Relaxed structures from a DFT study of C on Ge's site next to interstitial H in Ge (Fd-3m)

They can include metastable forms and reference structures, such as a clean host or a free molecule. Learned potentials proposed many of the starting structures, and made any amorphous part.

A periodic cell (CGe255H, net moment 1 μB), relaxed in HSE06:
257
Lattice="-11.372 11.372 11.372 11.372 -11.372 11.372 11.372 11.372 -11.372" pbc="T T T"
Ge 9.912 12.793 -9.912
Ge 8.53 8.53 -8.528
Ge 11.369 11.371 -8.529
Ge 7.103 7.121 -7.102
Ge 9.952 9.952 -7.107
Ge 7.02 12.794 -6.994
Ge 8.524 5.692 -5.691
Ge 14.212 5.687 -5.684
Ge 11.369 8.53 -5.687
Ge 8.531 11.374 -5.684
Ge 5.6 14.129 -5.393
Ge 7.107 4.269 -4.267
Ge 12.779 4.278 -4.263
Ge 9.912 7.146 -4.266
Ge 15.634 7.107 -4.261
Ge 7.02 10.064 -4.265
C 4.538 13.067 -3.991
Ge 8.464 8.592 -2.857
Ge 5.6 11.665 -2.93
Ge 3.136 14.129 -2.929
Ge 2.837 2.843 -2.836
Ge 8.528 2.847 -2.844
Ge 14.209 2.85 -2.844
Ge 5.682 5.691 -2.847
Ge 11.348 5.711 -2.846
Ge 14.213 8.528 -2.839
Ge 4.265 10.064 -1.509
Ge 1.535 12.794 -1.509
Ge 1.407 1.424 -1.408
Ge 12.793 1.427 -1.421
Ge 18.479 1.419 -1.418
Ge 4.262 4.269 -1.422
Ge 9.947 4.274 -1.422
Ge 15.634 4.264 -1.417
Ge 1.427 7.121 -1.426
Ge 7.097 7.125 -1.432
Ge 12.789 7.109 -1.418
Ge 9.938 9.957 -1.43
Ge 7.122 12.842 -1.407
Ge 4.312 15.651 -1.407
Ge 5.672 8.592 -0.065
Ge 2.84 0.002 0.001
Ge 19.896 -0.004 0.006
Ge -0.024 2.84 0.025
Ge 5.685 2.847 -0.001
Ge 11.37 2.848 0.002
Ge 17.054 2.839 0.005
Ge 2.839 5.692 -0.005
Ge 8.522 5.699 -0.007
Ge 14.211 5.682 0.006
Ge 0.001 8.53 0.001
Ge 11.363 8.533 -0.005
Ge 2.845 11.374 0.002
Ge 8.521 11.377 -0.008
Ge 5.712 14.241 0.034
Ge 2.848 17.05 -0.008
Ge 0.003 19.892 -0.005
Ge 7.1 -1.415 1.422
Ge 18.475 -1.416 1.434
Ge 4.262 1.425 1.421
Ge 9.918 1.424 1.389
Ge 15.632 1.418 1.427
Ge 1.417 4.268 1.422
Ge 7.107 4.274 1.418
Ge 12.799 4.26 1.434
Ge 18.469 4.254 1.439
Ge -1.423 7.106 1.423
Ge 4.263 7.146 1.383
Ge 9.949 7.109 1.42
Ge 12.791 9.949 1.419
Ge 1.422 9.952 1.422
Ge 7.1 9.956 1.409
Ge -1.384 12.793 1.383
Ge 4.27 12.8 1.42
Ge 9.946 12.794 1.417
Ge 1.427 15.629 1.409
Ge -1.42 18.478 1.42
Ge 4.265 18.475 1.417
Ge 1.419 21.32 1.418
Ge 15.636 7.07 1.459
Ge 5.684 0.006 2.845
Ge 11.323 -0.019 2.793
Ge 2.841 2.847 2.841
Ge 8.531 2.848 2.841
Ge -0.009 5.681 2.846
Ge 5.683 5.711 2.819
Ge 11.373 5.688 2.844
Ge -2.848 8.52 2.846
Ge 2.842 8.53 2.84
Ge 8.524 8.533 2.834
Ge 14.214 8.526 2.843
Ge 0 11.371 2.84
Ge 5.684 11.373 2.841
Ge 11.368 11.371 2.839
Ge -2.818 14.212 2.819
Ge 2.843 14.214 2.841
Ge 0.003 17.053 2.834
Ge 2.842 19.898 2.839
Ge 17.045 0.004 2.862
Ge 14.219 2.83 2.862
Ge 19.836 2.829 2.905
Ge 17.044 5.621 2.905
Ge 15.621 -1.486 4.2
Ge 12.729 1.406 4.2
Ge 7.1 -4.264 4.271
Ge 4.265 -1.425 4.261
Ge 9.934 -1.429 4.257
Ge 1.421 1.422 4.263
Ge 7.108 1.427 4.264
Ge -1.434 4.257 4.27
Ge 4.267 4.278 4.25
Ge 9.964 4.26 4.27
Ge 1.419 7.105 4.262
Ge 7.111 7.109 4.26
Ge 12.794 7.109 4.265
Ge -1.424 9.948 4.262
Ge 4.265 9.949 4.264
Ge 9.948 9.949 4.262
Ge -4.251 12.796 4.25
Ge 1.42 12.794 4.264
Ge 7.105 12.789 4.267
Ge -1.421 15.64 4.26
Ge 4.26 15.634 4.267
Ge 1.419 18.477 4.262
Ge 15.637 4.177 4.378
Ge 14.004 -0.211 5.475
Ge 11.323 -2.892 5.667
Ge 5.684 -2.841 5.691
Ge 17.045 -2.823 5.69
Ge 2.842 -0.004 5.681
Ge 8.527 -0.001 5.685
Ge -0.002 2.842 5.686
Ge 11.391 2.83 5.69
Ge 5.685 2.85 5.68
Ge -2.851 5.678 5.691
Ge 2.845 5.687 5.683
Ge 8.535 5.682 5.681
Ge 14.217 5.688 5.688
Ge -5.688 8.528 5.686
Ge -0.004 8.526 5.685
Ge 5.69 8.528 5.684
Ge 11.372 8.526 5.685
Ge -2.842 11.374 5.683
Ge 2.838 11.368 5.685
Ge 8.53 11.369 5.688
Ge -5.679 14.215 5.68
Ge -0.002 14.219 5.684
Ge 5.676 14.205 5.687
H 15.272 1.057 6.743
Ge 12.793 -7.107 7.112
Ge 9.918 -4.297 7.11
Ge 15.632 -4.259 7.103
Ge 12.729 -1.486 7.092
Ge 1.421 -1.423 7.108
Ge 7.108 -1.422 7.112
Ge -1.423 1.428 7.113
Ge 4.267 1.415 7.1
Ge 9.956 1.418 7.103
Ge 12.907 4.177 7.107
Ge 1.424 4.262 7.102
Ge 7.112 4.264 7.105
Ge -7.102 7.106 7.113
Ge -1.426 7.103 7.108
Ge 4.268 7.107 7.105
Ge 9.988 7.07 7.106
Ge 1.418 9.947 7.108
Ge 7.121 9.936 7.11
Ge -4.267 9.954 7.102
Ge -1.422 12.797 7.105
Ge 4.257 12.787 7.11
Ge 9.95 12.792 7.111
Ge 7.092 15.622 7.111
Ge -4.25 4.279 7.155
Ge 8.528 -8.53 8.533
Ge 5.685 -5.687 8.533
Ge 11.37 -5.684 8.534
Ge 8.531 -2.845 8.534
Ge 14.219 -2.823 8.516
Ge -0.002 0.001 8.527
Ge 5.685 -0.006 8.536
Ge 11.391 0.004 8.516
Ge 2.844 2.833 8.519
Ge 8.534 2.839 8.525
Ge 11.434 5.621 8.515
Ge 0.01 5.691 8.524
Ge 5.69 5.685 8.528
Ge -8.529 8.528 8.527
Ge -2.838 8.539 8.524
Ge 2.849 8.531 8.527
Ge 8.554 8.505 8.526
Ge -5.696 11.373 8.519
Ge 0.002 11.378 8.527
Ge 5.693 11.366 8.528
Ge 11.37 11.37 8.533
Ge -2.809 2.869 8.555
Ge -5.66 5.72 8.555
Ge 9.964 -1.416 9.946
Ge 1.424 1.417 9.948
Ge 7.112 1.419 9.95
Ge 4.268 4.25 9.935
Ge 9.968 4.254 9.94
Ge 1.428 7.108 9.943
Ge 12.799 7.095 9.942
Ge -7.112 9.954 9.948
Ge -1.421 9.957 9.943
Ge -4.28 12.797 9.935
Ge 9.947 -7.108 9.959
Ge 7.107 -4.268 9.959
Ge 4.267 -1.436 9.964
Ge -1.393 4.281 9.967
Ge -4.248 7.136 9.967
Ge 7.116 7.104 9.95
Ge 4.269 9.95 9.951
Ge 9.951 9.946 9.954
Ge 11.434 2.829 11.307
Ge 2.842 5.664 11.35
Ge -2.865 11.371 11.35
Ge 8.522 -5.693 11.385
Ge 5.683 -2.867 11.397
Ge 2.845 -0.003 11.373
Ge 8.535 -0.004 11.367
Ge 0.01 2.838 11.377
Ge 5.69 2.842 11.371
Ge -2.836 5.693 11.379
Ge 8.542 5.679 11.365
Ge -5.691 8.539 11.377
Ge -0.004 8.525 11.359
Ge 5.691 8.527 11.374
Ge 2.842 11.371 11.37
Ge 7.111 -1.426 12.794
Ge 4.268 1.42 12.793
Ge -4.248 4.281 12.822
Ge 1.428 4.258 12.794
Ge 7.116 4.264 12.79
Ge -1.418 7.111 12.797
Ge 4.267 7.075 12.761
Ge 1.414 9.943 12.777
Ge 5.69 -0.002 14.213
Ge -2.838 2.838 14.225
Ge 2.849 2.841 14.217
Ge -5.691 5.691 14.225
Ge -0.004 5.673 14.211
Ge 5.691 5.688 14.213
Ge -2.856 8.525 14.211
Ge 2.824 8.48 14.165
Ge 7.099 -4.277 15.642
Ge 4.265 -1.422 15.635
Ge 1.418 1.422 15.633
Ge -1.421 4.258 15.643
Ge 4.269 4.265 15.636
Ge 1.414 7.091 15.629
Ge 2.838 -0.001 17.053
Ge 0.002 2.841 17.064
Ge -2.865 5.664 17.057
Ge 2.842 5.684 17.057
Ge 1.42 -1.422 18.48
Ge 4.257 1.424 18.472

A periodic cell (CGe255H, charge -1), relaxed in HSE06:
257
Lattice="-11.372 11.372 11.372 11.372 -11.372 11.372 11.372 11.372 -11.372" pbc="T T T"
Ge 8.533 8.539 -8.533
Ge 9.965 10.022 -7.176
Ge 7.179 12.808 -7.176
Ge 7.112 7.114 -7.108
Ge 12.793 7.113 -7.11
Ge 8.521 5.686 -5.683
Ge 14.215 5.689 -5.684
Ge 5.685 8.528 -5.685
Ge 11.368 8.569 -5.727
Ge 8.54 11.384 -5.704
Ge 5.725 14.211 -5.727
Ge 7.094 4.267 -4.255
Ge 12.79 4.267 -4.266
Ge 4.263 7.107 -4.26
Ge 9.95 7.132 -4.29
Ge 7.114 9.958 -4.279
Ge 4.288 12.794 -4.29
Ge 11.368 5.7 -2.857
Ge 2.856 14.211 -2.857
Ge 8.521 2.843 -2.841
Ge 14.213 2.847 -2.842
Ge 5.667 5.678 -2.828
Ge 2.835 8.51 -2.828
Ge 8.526 8.532 -2.85
Ge 5.689 11.37 -2.85
Ge 2.749 2.868 -2.743
Ge 7.095 1.431 -1.412
Ge 12.792 1.425 -1.418
Ge 4.227 4.299 -1.376
Ge 9.947 4.271 -1.428
Ge 15.64 4.263 -1.42
Ge 1.456 7.071 -1.375
Ge 7.101 7.11 -1.425
Ge 12.794 7.109 -1.427
Ge 4.266 9.945 -1.425
Ge 9.951 9.953 -1.427
Ge 1.427 12.79 -1.428
Ge 7.109 12.794 -1.427
Ge 4.266 15.638 -1.427
Ge 1.419 18.484 -1.42
Ge 8.521 0.003 0
Ge 14.213 0.002 0.004
Ge 2.749 0.1 0.025
Ge 5.663 2.848 0.004
Ge 11.367 2.844 0.001
Ge 17.066 2.835 -0.009
Ge 8.522 5.685 -0.002
Ge 14.216 5.686 -0.002
Ge 0.004 8.507 0.004
Ge 5.689 8.533 0.004
Ge 11.371 8.529 -0.004
Ge 2.841 11.366 -0.002
Ge 8.533 11.377 -0.002
Ge 0 14.211 0.001
Ge 5.685 14.215 -0.004
Ge 2.843 17.059 -0.002
Ge 2.808 5.652 0.117
Ge 1.245 4.088 1.245
Ge 1.418 -1.419 1.419
Ge 7.094 -1.411 1.424
Ge 12.79 -1.423 1.423
Ge 9.947 1.415 1.428
Ge 15.64 1.423 1.419
Ge 7.097 4.265 1.422
Ge 12.793 4.262 1.419
Ge 4.271 7.115 1.428
Ge 9.948 7.105 1.416
Ge 1.421 9.941 1.422
Ge 7.112 9.955 1.416
Ge -1.429 12.79 1.428
Ge 4.262 12.792 1.416
Ge 1.419 15.637 1.419
Ge -1.42 18.484 1.419
Ge 4.227 1.468 1.456
Ge -1.376 7.071 1.456
Ge 0.025 0.1 2.749
Ge -2.744 2.868 2.749
Ge 2.841 -2.839 2.841
Ge 8.521 -2.84 2.842
Ge 14.215 -2.841 2.846
Ge 5.667 0.015 2.835
Ge 17.067 0.005 2.839
Ge 8.522 2.841 2.842
Ge 14.216 2.841 2.843
Ge 2.808 2.96 2.809
Ge 0.116 5.652 2.808
Ge 11.369 5.681 2.838
Ge -2.829 8.51 2.835
Ge 8.53 8.529 2.838
Ge -0.003 11.366 2.842
Ge 5.686 11.374 2.838
Ge 2.838 14.213 2.838
Ge -0.002 17.059 2.843
Ge 11.368 -0.014 2.856
Ge 5.69 5.696 2.853
Ge 2.852 8.534 2.853
Ge -2.857 14.211 2.856
Ge 1.456 1.468 4.228
Ge -1.376 4.299 4.228
Ge 7.112 -4.264 4.271
Ge 12.793 -4.266 4.27
Ge 4.263 -1.417 4.263
Ge 9.95 -1.446 4.288
Ge 15.642 -1.416 4.264
Ge 7.101 1.418 4.266
Ge 12.794 1.416 4.266
Ge 4.271 4.271 4.272
Ge 9.948 4.259 4.262
Ge 15.641 4.265 4.262
Ge -4.26 7.107 4.263
Ge 1.428 7.115 4.272
Ge 7.115 7.109 4.266
Ge 12.795 7.1 4.256
Ge -1.426 9.945 4.266
Ge 9.95 9.948 4.255
Ge 4.265 9.958 4.266
Ge -4.29 12.794 4.288
Ge 1.415 12.792 4.262
Ge 7.104 12.794 4.255
Ge -1.427 15.638 4.266
Ge 4.256 15.638 4.256
Ge 8.533 -5.689 5.696
Ge 14.213 -5.687 5.69
Ge 11.368 -2.884 5.725
Ge 5.685 -2.842 5.685
Ge 2.835 0.015 5.667
Ge 8.526 -0.007 5.689
Ge 14.214 -0.007 5.689
Ge 0.004 2.848 5.663
Ge 5.689 2.848 5.69
Ge 11.371 2.839 5.686
Ge -2.829 5.678 5.667
Ge 2.852 5.696 5.69
Ge 8.53 5.681 5.686
Ge 14.217 5.687 5.688
Ge -5.686 8.528 5.685
Ge 0.004 8.533 5.689
Ge 5.683 8.527 5.684
Ge 11.366 8.516 5.673
Ge -2.85 11.37 5.689
Ge 2.837 11.374 5.686
Ge 8.521 11.364 5.672
Ge -5.728 14.211 5.725
Ge -0.004 14.215 5.686
Ge 5.672 14.21 5.673
Ge 12.79 -7.11 7.11
Ge 4.27 -4.264 7.113
Ge 1.424 -1.411 7.094
Ge 7.114 -1.436 7.114
Ge 12.796 -1.435 7.117
Ge -1.412 1.431 7.095
Ge 4.266 1.418 7.102
Ge 9.951 1.416 7.11
Ge -4.255 4.267 7.094
Ge 1.421 4.265 7.097
Ge 7.112 4.259 7.112
Ge 12.795 4.262 7.106
Ge -7.108 7.114 7.113
Ge -1.426 7.11 7.102
Ge 4.265 7.109 7.115
Ge 9.95 7.099 7.104
Ge 7.102 9.945 7.102
Ge 12.792 9.929 7.086
Ge -4.28 9.958 7.114
Ge 1.416 9.955 7.112
Ge -1.428 12.794 7.11
Ge 4.255 12.794 7.104
Ge 9.931 12.775 7.101
Ge 7.086 15.635 7.086
Ge 9.965 -4.333 7.179
Ge -7.176 12.808 7.179
Ge 5.695 -5.689 8.534
Ge 8.54 -2.86 8.54
Ge 2.842 -2.84 8.522
Ge 0 0.003 8.521
Ge 5.689 -0.007 8.527
Ge 11.372 -0.008 8.531
Ge -2.841 2.843 8.521
Ge 2.841 2.841 8.522
Ge 8.533 2.841 8.533
Ge -5.683 5.686 8.522
Ge -0.003 5.685 8.522
Ge 5.686 5.681 8.53
Ge 11.375 5.684 8.53
Ge -8.533 8.539 8.534
Ge -2.85 8.532 8.527
Ge 2.837 8.529 8.53
Ge 8.521 8.516 8.521
Ge 11.381 11.345 8.501
Ge -5.704 11.384 8.54
Ge -0.003 11.377 8.533
Ge 5.672 11.364 8.521
Ge 8.501 14.225 8.501
Ge 11.397 -5.78 8.629
Ge 1.427 1.415 9.947
Ge -1.429 4.271 9.947
Ge 4.262 4.259 9.949
Ge 1.415 7.105 9.949
Ge 9.931 9.944 9.932
Ge 7.101 12.775 9.932
Ge 12.545 -9.854 10.046
Ge 10.046 -7.355 10.046
Ge 7.179 -4.333 9.965
Ge 4.288 -1.446 9.951
Ge 9.96 -1.433 9.96
Ge 7.109 1.416 9.951
Ge 9.953 4.263 9.954
Ge -4.29 7.132 9.951
Ge 7.104 7.099 9.951
Ge 4.255 9.948 9.951
Ge -7.176 10.022 9.965
Ge -1.428 9.953 9.951
H 10.134 -9.766 10.134
C 10.771 -9.13 10.771
Ge 8.628 -5.78 11.397
Ge 5.725 -2.884 11.368
Ge 2.856 -0.014 11.368
Ge 8.531 -0.008 11.372
Ge 0 2.844 11.368
Ge 5.685 2.839 11.371
Ge -2.857 5.7 11.368
Ge 2.838 5.681 11.37
Ge 8.53 5.684 11.376
Ge -0.004 8.529 11.371
Ge 5.672 8.516 11.367
Ge 11.363 8.537 11.363
Ge -5.728 8.569 11.368
Ge 8.501 11.344 11.381
Ge 10.046 -9.854 12.545
Ge 7.109 -7.11 12.791
Ge 4.269 -4.267 12.793
Ge 1.423 -1.423 12.791
Ge 7.117 -1.435 12.796
Ge -1.419 1.425 12.792
Ge 4.266 1.416 12.795
Ge -4.267 4.267 12.791
Ge 1.419 4.262 12.793
Ge 7.105 4.262 12.795
Ge -7.11 7.113 12.793
Ge -1.427 7.11 12.795
Ge 4.256 7.1 12.795
Ge 7.086 9.929 12.792
Ge 5.69 -5.687 14.213
Ge 2.845 -2.841 14.215
Ge 0.003 0.002 14.213
Ge 5.689 -0.007 14.214
Ge -2.842 2.847 14.213
Ge 2.843 2.841 14.216
Ge -5.685 5.689 14.215
Ge -0.002 5.686 14.216
Ge 5.687 5.687 14.218
Ge 4.264 -1.416 15.643
Ge 1.419 1.423 15.64
Ge -1.42 4.263 15.64
Ge 4.262 4.265 15.642
Ge 2.839 0.005 17.068
Ge -0.009 2.835 17.066

A periodic cell (CGe255H, net moment 1 μB), relaxed in r2SCAN:
257
Lattice="-11.3521 11.3521 11.3521 11.3521 -11.3521 11.3521 11.3521 11.3521 -11.3521" pbc="T T T"
Ge 9.897 12.771 -9.894
Ge 8.516 8.516 -8.511
Ge 8.451 14.178 -8.452
Ge 7.091 7.109 -7.089
Ge 9.935 9.935 -7.093
Ge 7.011 12.771 -6.983
Ge 8.51 5.683 -5.679
Ge 14.188 5.678 -5.673
Ge 11.35 8.516 -5.676
Ge 8.517 11.355 -5.673
Ge 5.593 14.107 -5.389
Ge 7.095 4.262 -4.258
Ge 12.758 4.272 -4.254
Ge 9.897 7.134 -4.257
Ge 7.011 10.045 -4.257
C 4.53 13.044 -3.983
Ge 5.593 11.639 -2.92
Ge 3.125 14.107 -2.92
Ge 2.833 2.839 -2.829
Ge 8.514 2.843 -2.838
Ge 14.185 2.847 -2.837
Ge 5.673 5.682 -2.84
Ge 11.329 5.702 -2.839
Ge 8.451 8.576 -2.85
Ge 4.257 10.045 -1.503
Ge 1.53 12.771 -1.503
Ge 1.406 1.422 -1.404
Ge 12.771 1.425 -1.417
Ge 18.447 1.418 -1.414
Ge 4.256 4.262 -1.418
Ge 9.93 4.267 -1.418
Ge 15.608 4.258 -1.414
Ge 1.425 7.109 -1.422
Ge 7.086 7.113 -1.428
Ge 12.767 7.097 -1.414
Ge 9.922 9.94 -1.425
Ge 7.11 12.819 -1.404
Ge 4.304 15.625 -1.403
Ge 1.425 18.436 -1.425
Ge 5.663 8.576 -0.062
Ge 0.062 14.178 -0.063
Ge 2.836 0.003 0.003
Ge 14.19 0.001 -0.001
Ge 19.862 -0.003 0.008
Ge -0.023 2.837 0.026
Ge 5.675 2.843 0.001
Ge 11.351 2.844 0.003
Ge 17.025 2.835 0.006
Ge 2.835 5.683 -0.003
Ge 8.508 5.69 -0.005
Ge 14.187 5.673 0.007
Ge 0.002 8.516 0.003
Ge 11.344 8.519 -0.004
Ge 2.84 11.354 0.004
Ge 8.507 11.358 -0.006
Ge 5.702 14.217 0.034
Ge 2.843 17.022 -0.006
Ge 0.004 19.858 -0.004
Ge 7.089 -1.411 1.421
Ge 18.444 -1.413 1.433
Ge 4.256 1.424 1.42
Ge 9.903 1.423 1.39
Ge 15.606 1.416 1.426
Ge 18.438 4.248 1.438
Ge 1.415 4.262 1.422
Ge 7.095 4.267 1.417
Ge 12.777 4.254 1.433
Ge -1.42 7.095 1.422
Ge 4.257 7.133 1.383
Ge 9.932 7.098 1.419
Ge 1.421 9.935 1.422
Ge 7.088 9.94 1.408
Ge 12.769 9.933 1.418
Ge -1.381 12.771 1.383
Ge 4.263 12.778 1.419
Ge 9.929 12.773 1.416
Ge 1.425 15.603 1.408
Ge -1.417 18.447 1.419
Ge 4.258 18.444 1.416
Ge 1.418 21.284 1.417
Ge 15.609 7.059 1.458
Ge -0.002 0 2.84
Ge 5.675 0.007 2.842
Ge 11.306 -0.018 2.793
Ge 2.837 2.843 2.838
Ge 8.516 2.844 2.838
Ge -0.008 5.672 2.843
Ge 5.674 5.702 2.816
Ge 11.354 5.679 2.841
Ge -2.843 8.506 2.843
Ge 2.838 8.516 2.837
Ge 8.509 8.519 2.831
Ge 0.001 11.352 2.837
Ge 5.675 11.354 2.838
Ge 11.349 11.352 2.836
Ge -2.813 14.189 2.816
Ge 2.839 14.19 2.838
Ge 0.004 17.024 2.831
Ge 2.837 19.864 2.836
Ge 17.016 0.005 2.858
Ge 14.194 2.827 2.858
Ge 17.015 5.614 2.9
Ge 15.593 -1.477 4.199
Ge 12.713 1.404 4.199
Ge 4.26 4.272 4.244
Ge -4.243 12.774 4.244
Ge 7.089 -4.256 4.265
Ge 4.258 -1.421 4.255
Ge 9.917 -1.426 4.251
Ge 1.419 1.42 4.257
Ge 7.096 1.425 4.258
Ge -1.43 4.25 4.264
Ge 9.946 4.254 4.263
Ge -4.264 7.084 4.264
Ge 1.417 7.093 4.257
Ge 7.099 7.097 4.254
Ge 12.773 7.098 4.259
Ge -1.421 9.932 4.257
Ge 4.258 9.933 4.258
Ge 9.931 9.933 4.256
Ge 1.418 12.772 4.258
Ge 7.093 12.768 4.261
Ge -1.417 15.614 4.254
Ge 4.253 15.608 4.261
Ge 1.418 18.445 4.256
Ge 15.609 4.173 4.369
Ge 13.992 -0.198 5.478
Ge 14.19 -5.677 5.677
Ge 11.306 -2.884 5.659
Ge 5.675 -2.835 5.683
Ge 17.016 -2.818 5.681
Ge 2.838 -0.003 5.673
Ge 8.513 0.001 5.677
Ge -0.001 2.838 5.678
Ge 5.676 2.847 5.672
Ge 11.371 2.827 5.681
Ge -2.845 5.67 5.682
Ge 2.84 5.678 5.675
Ge 8.521 5.673 5.673
Ge 14.192 5.68 5.679
Ge -5.677 8.514 5.678
Ge -0.003 8.512 5.676
Ge 5.681 8.514 5.676
Ge 11.353 8.512 5.676
Ge 2.834 11.349 5.677
Ge -2.836 11.355 5.675
Ge 8.516 11.351 5.679
Ge -5.668 14.191 5.672
Ge -0.001 14.195 5.676
Ge 5.667 14.182 5.678
H 15.241 1.051 6.728
Ge 12.771 -7.093 7.102
Ge 4.256 -4.256 7.1
Ge 9.903 -4.286 7.099
Ge 15.606 -4.251 7.093
Ge 12.713 -1.477 7.08
Ge 1.419 -1.419 7.097
Ge 7.096 -1.418 7.102
Ge -1.42 1.426 7.102
Ge 4.26 1.413 7.09
Ge 9.939 1.416 7.093
Ge 12.882 4.173 7.095
Ge -4.242 4.272 7.143
Ge 1.423 4.256 7.092
Ge 7.1 4.258 7.094
Ge -7.089 7.095 7.102
Ge -1.423 7.092 7.097
Ge 4.261 7.096 7.095
Ge 9.971 7.059 7.096
Ge -4.259 9.937 7.092
Ge 1.416 9.931 7.097
Ge 7.109 9.92 7.098
Ge -1.419 12.776 7.095
Ge 4.251 12.766 7.099
Ge 7.082 15.596 7.1
Ge 8.514 -8.514 8.519
Ge 5.675 -5.676 8.519
Ge 11.351 -5.673 8.52
Ge 2.837 -2.838 8.52
Ge 8.516 -2.838 8.52
Ge 14.194 -2.818 8.503
Ge -0.001 0.002 8.514
Ge 5.676 -0.004 8.523
Ge 11.371 0.005 8.503
Ge 2.839 2.83 8.506
Ge 8.519 2.835 8.512
Ge -2.804 2.865 8.541
Ge 11.414 5.613 8.502
Ge -5.65 5.71 8.541
Ge 0.01 5.682 8.511
Ge 5.68 5.677 8.514
Ge -8.513 8.514 8.514
Ge -2.832 8.525 8.511
Ge 2.844 8.518 8.514
Ge 8.539 8.492 8.513
Ge 5.684 11.348 8.515
Ge -5.685 11.354 8.506
Ge 0.003 11.359 8.514
Ge 9.93 -7.094 9.943
Ge 7.095 -4.259 9.943
Ge 4.26 -1.432 9.948
Ge 9.946 -1.413 9.93
Ge 1.423 1.415 9.932
Ge 7.1 1.418 9.934
Ge 4.261 4.244 9.921
Ge 9.951 4.248 9.924
Ge 1.426 7.096 9.928
Ge 7.105 7.093 9.934
Ge -7.099 9.937 9.932
Ge -1.418 9.941 9.928
Ge 4.263 9.934 9.935
Ge 9.935 9.93 9.938
Ge -4.27 12.776 9.92
Ge -1.391 4.274 9.951
Ge -4.24 7.124 9.951
Ge 8.521 -0.003 11.349
Ge 2.838 5.657 11.333
Ge 8.528 5.671 11.347
Ge -0.004 8.511 11.341
Ge -2.858 11.352 11.333
Ge 8.508 -5.681 11.366
Ge 5.674 -2.86 11.378
Ge 2.84 -0.002 11.355
Ge 0.01 2.835 11.359
Ge 5.68 2.838 11.353
Ge -2.831 5.684 11.36
Ge -5.68 8.525 11.359
Ge 5.681 8.514 11.355
Ge 4.261 7.066 12.742
Ge 7.099 -1.422 12.774
Ge 4.261 1.418 12.772
Ge -4.24 4.274 12.8
Ge 1.426 4.251 12.773
Ge 7.105 4.258 12.769
Ge -1.415 7.099 12.776
Ge 1.412 9.926 12.756
Ge 2.82 8.469 14.145
Ge 2.838 -2.84 14.192
Ge 5.681 0 14.19
Ge -2.832 2.834 14.201
Ge 2.844 2.837 14.194
Ge -5.68 5.682 14.201
Ge -0.004 5.664 14.187
Ge 5.681 5.679 14.19
Ge -2.85 8.511 14.187
Ge 4.258 -1.418 15.609
Ge 1.416 1.42 15.607
Ge -1.418 4.251 15.617
Ge 4.263 4.259 15.61
Ge 1.412 7.08 15.603
Ge 2.834 0 17.025
Ge 0.003 2.837 17.035
Ge -2.858 5.657 17.029
Ge 1.418 -1.418 18.449
Ge 4.251 1.423 18.442
Ge -1.419 1.418 18.452
Ge -0.001 0 19.872
